Relaxed surfaces of Sr2Zn5Au5 (Cmmm)

Miller indices refer to the conventional cell with roughly a = 5.5 Å, b = 9.6 Å, c = 8.9 Å. A slab's termination, or an adsorbate's site, needn't be the most stable one. Unless it was free, the lattice is the bulk crystal's, which may come from another functional.

A (112) slab (20 Au, 8 Sr and 20 Zn atoms), relaxed in r2SCAN with the first 16 atoms held:
48
Lattice="5.6892 0 0 -0.4035 13.0275 0 0 0 27.1234" pbc="T T F"
Au 2.845 0 11.43
Au -0.202 6.514 11.43
Zn -0.229 9.124 11.927
Zn 2.817 2.642 11.967
Sr 0 1.3 13.017
Au 1.321 4.565 13.027
Zn 4.166 4.565 13.027
Sr 2.643 7.83 13.037
Au 1.12 11.079 13.027
Au 3.964 11.079 13.027
Zn 2.872 0.007 14.126
Zn -0.175 6.488 14.087
Au 2.845 2.617 14.623
Au -0.202 9.131 14.623
Zn 2.817 5.227 15.121
Zn -0.229 11.773 15.16
Zn 0.199 1.561 7.78
Zn 2.238 8.11 7.846
Au 5.484 4.172 8.411
Au 2.245 10.696 8.424
Zn 2.527 0.224 8.459
Zn -0.126 6.708 8.53
Sr 2.641 5.13 9.613
Sr 5.147 11.679 9.625
Au 4.153 1.823 9.66
Au 3.924 8.374 9.79
Au 1.295 1.997 10.05
Zn 1.113 8.348 10.003
Zn 5.417 3.855 11.014
Zn 2.47 10.328 10.975
Sr 2.647 10.44 16.123
Au 4.341 0.619 16.249
Zn 1.508 0.659 16.224
Sr -0.013 3.938 16.177
Au 1.34 7.149 16.223
Au 4.18 7.157 16.241
Zn 2.828 2.632 17.182
Zn -0.153 9.135 17.271
Au -0.193 11.8 17.925
Au 2.866 5.328 17.982
Zn 0.159 1.32 18.343
Zn 2.896 7.862 18.44
Au 1.53 9.906 19.107
Au 4.352 3.243 19.166
Au 1.427 3.345 19.24
Zn 4.141 9.998 19.213
Sr 2.996 0.055 19.34
Sr 0.039 6.405 19.329
